Relaxed crystal structures

SrC2O2N2 (R3c), relaxed in r2SCAN:
{"group": "R3c", "cell": {"a": 11.914, "c": 12.56}, "sites": [["Sr", "18b", 0.0049, 0.3573, 0], ["C", "18b", 0.1204, 0.022, 0.1416], ["C", "18b", 0.1263, 0.0423, 0.8811], ["O", "18b", 0.141, 0.4278, 0.8132], ["O", "18b", 0.1704, 0.4175, 0.5421], ["N", "18b", 0.023, 0.1247, 0.6405], ["N", "18b", 0.0442, 0.1306, 0.3827]]}

SrC2O2N2 (Cc), relaxed in r2SCAN:
{"group": "Cc", "cell": {"a": 10.68, "b": 11.632, "c": 8.329, "beta": 96.51}, "sites": [["Sr", "4a", 0, 0.0689, 0], ["Sr", "4a", 0.1446, 0.405, 0.1206], ["Sr", "4a", 0.3485, 0.0782, 0.2775], ["C", "4a", 0.0173, 0.2392, 0.6511], ["C", "4a", 0.063, 0.3635, 0.4514], ["C", "4a", 0.0892, 0.1699, 0.4194], ["C", "4a", 0.2591, 0.2184, 0.9113], ["C", "4a", 0.3171, 0.3671, 0.7543], ["C", "4a", 0.3454, 0.1805, 0.6775], ["O", "4a", 0.0648, 0.4657, 0.3911], ["O", "4a", 0.1149, 0.083, 0.3327], ["O", "4a", 0.2111, 0.1851, 0.0393], ["O", "4a", 0.3338, 0.4753, 0.7297], ["O", "4a", 0.3887, 0.1055, 0.5837], ["O", "4a", 0.4744, 0.275, 0.2869], ["N", "4a", 0.0246, 0.3496, 0.598], ["N", "4a", 0.0488, 0.1479, 0.5642], ["N", "4a", 0.101, 0.2768, 0.3611], ["N", "4a", 0.2692, 0.3329, 0.8891], ["N", "4a", 0.2971, 0.1399, 0.8093], ["N", "4a", 0.353, 0.2931, 0.6428]]}

Sr2GeSe2S2 (Ama2), relaxed in r2SCAN:
{"group": "Ama2", "cell": {"a": 10.103, "b": 10.381, "c": 7.276}, "sites": [["Sr", "4a", 0, 0, 0], ["Sr", "4b", 0.25, 0.1803, 0.4568], ["Ge", "4b", 0.25, 0.2811, 0.9614], ["Se", "8c", 0.0599, 0.2896, 0.1493], ["S", "4b", 0.25, 0.0876, 0.8294], ["S", "4b", 0.25, 0.4281, 0.7366]]}

SrH2Cl4 (Fdd2), relaxed in r2SCAN:
{"group": "Fdd2", "cell": {"a": 12.67, "b": 14.33, "c": 7.973}, "sites": [["Sr", "8a", 0, 0, 0], ["H", "16b", 0.0308, 0.2302, 0.5274], ["Cl", "16b", 0.0901, 0.1826, 0.0282], ["Cl", "16b", 0.113, 0.1713, 0.5274]]}

SrH2Cl4 (Fdd2), relaxed in r2SCAN:
{"group": "Fdd2", "cell": {"a": 13.25, "b": 13.189, "c": 7.122}, "sites": [["Sr", "8a", 0, 0, 0], ["H", "16b", 0.3858, 0.0226, -0.0087], ["Cl", "16b", 0.4087, 0.0966, 0.1354], ["Cl", "16b", 0.3679, 0.9388, 0.8159]]}
